Relaxed surfaces of TlBi2Te (P4/mmm)

Miller indices refer to the conventional cell with roughly a = 4.6 Å, c = 6.4 Å. A slab's termination, or an adsorbate's site, needn't be the most stable one. Unless it was free, the lattice is the bulk crystal's, which may come from another functional.

A (211) slab (24 Bi, 12 Te and 12 Tl atoms), relaxed in r2SCAN+rVV10 with the first 20 atoms held:
48
Lattice="9.0156 0 0 3.9844 14.9941 0 0 0 26.1711" pbc="T T F"
Tl 4.333 6.875 11.134
Bi 8.841 6.875 11.134
Tl 6.326 14.372 11.134
Bi 10.833 14.372 11.134
Bi 2.167 4.845 12.11
Te 6.674 4.845 12.11
Bi 4.159 12.342 12.11
Te 8.667 12.342 12.11
Bi 4.508 2.815 13.086
Tl 9.016 2.815 13.086
Bi 6.5 10.312 13.086
Tl 11.008 10.312 13.086
Te 2.341 0.786 14.061
Bi 6.849 0.786 14.061
Te 4.333 8.283 14.061
Bi 8.841 8.283 14.061
Bi 2.167 6.253 15.037
Tl 6.674 6.253 15.037
Bi 4.159 13.75 15.037
Tl 8.667 13.75 15.037
Tl 0.195 0.536 7.211
Bi 4.325 0.002 7.373
Te 6.057 13.074 7.904
Te 3.641 5.696 8.035
Bi 10.097 7.003 8.181
Bi 10.73 13.389 8.236
Tl 6.861 3.806 9.09
Tl 8.557 11.241 9.126
Bi 2.165 3.447 9.326
Bi 4.229 11.077 9.378
Bi 4.459 1.522 9.9
Te 10.85 9.022 10.102
Te 8.819 1.478 10.226
Bi 6.432 9.084 10.263
Bi 4.575 4.043 15.908
Te 11.205 11.649 15.945
Te 9.174 4.106 16.069
Bi 6.549 11.605 16.271
Bi 6.779 2.051 16.793
Bi 8.842 9.68 16.845
Tl 2.451 1.887 17.045
Tl 4.147 9.321 17.081
Bi 4.263 14.732 17.935
Bi 9.926 6.124 17.99
Te 7.367 7.432 18.136
Te 4.951 0.054 18.267
Bi 6.683 13.126 18.798
Tl 10.813 12.591 18.96

A (211) slab (12 Bi, 6 Te and 6 Tl atoms), relaxed in r2SCAN+rVV10 with the first 8 atoms held:
24
Lattice="7.7572 0 0 -2.3154 8.7132 0 0 0 25.1952" pbc="T T F"
Tl 0 2.422 11.134
Bi -1.158 6.779 11.134
Bi 2.518 0.85 12.11
Te 1.36 5.206 12.11
Bi 3.879 3.634 13.086
Tl 2.721 7.99 13.086
Te 6.397 2.061 14.061
Bi 5.239 6.417 14.061
Tl 5.029 8.665 7.02
Bi -1.073 4.135 7.365
Te 1.304 2.489 7.799
Bi -0.122 6.877 8.221
Tl 2.544 5.526 9.196
Bi 3.793 1.194 9.402
Bi 5.158 3.873 9.947
Te 4.001 8.258 10.023
Tl 0.097 4.986 15.293
Bi 1.169 0.525 15.388
Bi 2.639 3.169 15.884
Te 1.266 7.733 16.141
Tl 5.322 1.864 16.943
Bi 4.157 6.248 16.945
Te 6.299 4.595 17.99
Bi 7.567 0.165 18.062

A (001) slab (6 Bi, 3 Te and 3 Tl atoms), relaxed in r2SCAN+rVV10 with the first 4 atoms held:
12
Lattice="4.5942 0 0 0 4.5942 0 0 0 30.0861" pbc="T T F"
Bi 0 0 13.48
Bi 2.297 2.297 13.48
Tl 0 0 16.606
Te 2.297 2.297 16.606
Bi 0 0 6.998
Bi 2.297 2.297 7.417
Tl 0 0 10.175
Te 2.297 2.297 10.335
Bi 0 0 19.683
Bi 2.297 2.297 20.053
Tl 0 0 22.883
Te 2.297 2.297 23.005

A (110) slab (8 Bi, 4 Te and 4 Tl atoms), relaxed in r2SCAN+rVV10 with the first 8 atoms held:
16
Lattice="6.2504 0 0 0 6.4972 0 0 0 24.2058" pbc="T T F"
Te 0 0 10.479
Bi 3.125 0 10.479
Tl 0 3.249 10.479
Bi 3.125 3.249 10.479
Tl 0 0 13.727
Bi 3.125 0 13.727
Te 0 3.249 13.727
Bi 3.125 3.249 13.727
Te 0 3.249 7.056
Tl 0 0 7.337
Bi 3.125 0 7.376
Bi 3.125 3.249 7.459
Bi 3.125 0 16.747
Bi 3.125 3.249 16.83
Tl 0 3.249 16.869
Te 0 0 17.149

A (100) slab (12 Bi, 6 Te and 6 Tl atoms), relaxed in r2SCAN+rVV10 with the first 12 atoms held:
24
Lattice="4.5942 0 0 0 12.5009 0 0 0 28.2426" pbc="T T F"
Tl 0 0 11.824
Bi 0 3.125 11.824
Tl 0 6.25 11.824
Bi 0 9.376 11.824
Te 2.297 0 14.121
Bi 2.297 3.125 14.121
Te 2.297 6.25 14.121
Bi 2.297 9.376 14.121
Tl 0 0 16.418
Bi 0 3.125 16.418
Tl 0 6.25 16.418
Bi 0 9.376 16.418
Tl 0 1.132 7.306
Bi 0 4.624 7.883
Te 2.297 0.044 9.223
Te 2.297 6.41 9.231
Bi 2.297 3.099 9.448
Bi 2.297 9.417 9.735
Bi 2.297 3.167 18.508
Bi 2.297 9.349 18.794
Te 2.297 0.16 19.011
Te 2.297 6.295 19.02
Bi 0 10.875 20.36
Tl 0 7.382 20.937

A (201) slab (20 Bi, 10 Te and 10 Tl atoms), relaxed in r2SCAN+rVV10 with the first 12 atoms held:
40
Lattice="9.1884 0 0 0 13.3183 0 0 0 25.2406" pbc="T T F"
Bi 0 1.349 11.542
Bi 4.594 1.349 11.542
Bi 2.297 8.008 11.542
Bi 6.891 8.008 11.542
Tl 0 4.282 12.62
Tl 4.594 4.282 12.62
Te 2.297 10.941 12.62
Te 6.891 10.941 12.62
Bi 2.297 0.556 13.698
Bi 6.891 0.556 13.698
Bi 0 7.215 13.698
Bi 4.594 7.215 13.698
Bi 9.02 0.643 7.035
Bi 1.997 9.66 7.495
Te 6.76 12.513 8.033
Tl 9.133 5.012 8.123
Tl 4.502 5.498 8.095
Te 2.153 12.57 8.14
Bi 4.255 8.673 9.231
Bi 7.137 1.902 9.32
Bi 0.121 8.221 9.432
Bi 2.262 2.104 9.691
Te 2.262 5.074 10.314
Te 6.794 5.142 10.278
Tl 9.092 11.438 10.364
Tl 4.617 11.604 10.512
Tl 0.022 10.279 14.728
Te 6.856 3.49 14.927
Tl 4.498 10.444 14.876
Te 2.2 3.422 14.963
Bi 6.856 6.46 15.55
Bi 4.715 0.343 15.809
Bi 2.543 6.662 15.92
Bi 8.849 13.21 16.01
Tl 9.096 3.066 17.145
Tl 4.539 3.552 17.118
Te 6.747 9.312 17.1
Te 2.165 9.369 17.208
Bi 6.592 12.222 17.746
Bi 4.426 7.921 18.206

A (310) slab (16 Bi, 8 Te and 8 Tl atoms), relaxed in r2SCAN+rVV10 with the first 12 atoms held:
32
Lattice="6.2504 0 0 0 14.5282 0 0 0 26.0825" pbc="T T F"
Te 0 0 11.588
Bi 3.125 0 11.588
Tl 0 7.264 11.588
Bi 3.125 7.264 11.588
Tl 0 2.906 13.041
Bi 3.125 2.906 13.041
Te 0 10.17 13.041
Bi 3.125 10.17 13.041
Te 0 5.811 14.494
Bi 3.125 5.811 14.494
Tl 0 13.075 14.494
Bi 3.125 13.075 14.494
Te 0 13.549 7.183
Bi 3.125 13.052 7.328
Te 0 8.814 8.452
Bi 3.125 1.23 8.744
Tl 0 1.539 8.939
Bi 3.125 8.675 8.869
Tl 0 11.596 9.78
Te 0 4.454 9.868
Bi 3.125 11.542 9.979
Bi 3.125 4.378 10.39
Bi 3.125 8.659 15.763
Tl 0 8.848 15.829
Te 0 1.483 15.946
Bi 3.125 1.746 16.439
Tl 0 4.326 17.201
Bi 3.125 4.667 17.406
Bi 3.125 12.066 17.392
Te 0 11.508 17.62
Tl 0 14.375 18.636
Bi 3.125 0.156 19.02

A (111) slab (16 Bi, 8 Te and 8 Tl atoms), relaxed in r2SCAN+rVV10 with the first 12 atoms held:
32
Lattice="6.4972 0 0 0 14.0885 0 0 0 25.9901" pbc="T T F"
Te 0 4.048 11.554
Tl 3.249 4.048 11.554
Tl 0 11.092 11.554
Te 3.249 11.092 11.554
Bi 0 6.821 12.995
Bi 3.249 6.821 12.995
Bi 0 13.865 12.995
Bi 3.249 13.865 12.995
Tl 0 2.55 14.436
Te 3.249 2.55 14.436
Te 0 9.594 14.436
Tl 3.249 9.594 14.436
Bi 0 2.824 6.975
Bi 3.249 3.06 7.525
Te 3.249 5.853 8.353
Te 0 12.563 8.505
Tl 3.249 12.422 8.614
Tl 0 5.379 8.727
Bi 0 1.185 9.522
Bi 3.249 1.365 9.964
Bi 0 8.197 10.241
Bi 3.249 8.242 10.38
Bi 0 12.444 15.61
Bi 3.249 12.489 15.75
Bi 0 5.233 16.026
Bi 3.249 5.412 16.468
Tl 3.249 1.219 17.263
Tl 0 8.264 17.376
Te 3.249 8.123 17.485
Te 0 0.744 17.637
Bi 0 3.537 18.465
Bi 3.249 3.774 19.015
